Relaxed surfaces of AlPO4 (Cmcm)

Miller indices refer to the conventional cell with roughly a = 5.1 Å, b = 7.5 Å, c = 5.8 Å. A slab's termination, or an adsorbate's site, needn't be the most stable one. Unless it was free, the lattice is the bulk crystal's, which may come from another functional.

A (112) slab (10 Al, 40 O and 10 P atoms), relaxed in r2SCAN:
60
Lattice="4.5657 0 0 -1.1519 10.3761 0 0 0 25.268" pbc="T T F"
O 3.344 3.344 6.577
O 0.315 1.222 6.759
O 3.197 6.079 7.176
O -0.65 8.541 7.161
P -0.109 2.613 7.319
O 0.993 3.66 7.41
Al 2.467 4.532 7.629
Al -1.073 10.136 7.768
P -0.712 7.22 7.979
O 0.705 6.812 8.376
O 1.836 9.886 8.353
O 3.872 2.271 8.688
O 3.066 7.526 9.246
O 0.883 0.117 9.413
O 2.343 4.891 9.502
P 1.216 10.056 9.741
O 1.487 2.607 9.918
Al 1.574 6.929 9.98
Al -0.05 1.753 10.289
O 3.069 0.7 10.583
P 2.203 3.746 10.576
O 1.164 8.748 10.58
O 0.199 6.238 10.897
O 3.656 3.335 10.998
O 1.48 4.197 11.813
O 2.616 7.062 11.899
O 0.52 1.597 12.148
P -0.489 6.601 12.192
O 3.177 9.612 12.321
Al 0 3.463 12.634
Al 1.707 8.651 12.634
O 0.237 7.691 12.947
P 0.489 0.325 13.076
O -0.52 5.329 13.12
O 0.798 10.24 13.369
O 3.086 2.73 13.455
O 0.91 3.591 14.27
O 4.367 0.688 14.371
P 2.363 3.181 14.692
O 1.497 6.226 14.685
O 2.249 8.555 14.687
Al 0.05 5.174 14.979
O 3.079 4.32 15.35
Al 1.839 10.374 15.288
P 2.197 7.246 15.527
O 2.223 2.036 15.766
O 3.683 6.809 15.855
O 0.348 9.776 16.022
O 0.694 4.656 16.58
O 3.86 0.115 16.892
O 1.578 7.417 16.915
P -0.44 10.082 17.289
Al -0.079 7.167 17.499
Al 2.099 2.395 17.639
O 3.572 3.267 17.858
P 0.109 4.313 17.949
O 1.369 0.848 18.092
O -0.502 8.761 18.107
O -0.315 5.705 18.509
O 1.222 3.582 18.691
